Relaxed surfaces of Y3NaC2 (P63/mmc)

Miller indices refer to the conventional cell with roughly a = 3.6 Å, c = 23.5 Å. A slab's termination, or an adsorbate's site, needn't be the most stable one. Unless it was free, the lattice is the bulk crystal's, which may come from another functional.

A (0001) slab (4 C, 2 Na and 6 Y atoms), relaxed in r2SCAN with the first 7 atoms held:
12
Lattice="3.6358 0 0 -1.8179 3.1487 0 0 0 36.9549" pbc="T T F"
C 0 2.099 11.977
Y 1.818 1.05 13.108
Na 0 0 16.688
Y 1.818 1.05 20.267
C 0 2.099 21.399
Y 0 0 22.996
C 1.818 1.05 24.594
Y 0 2.099 7.675
C 1.818 1.05 8.766
Y 0 0 10.4
Y 0 2.099 25.728
Na 0 0 29.067
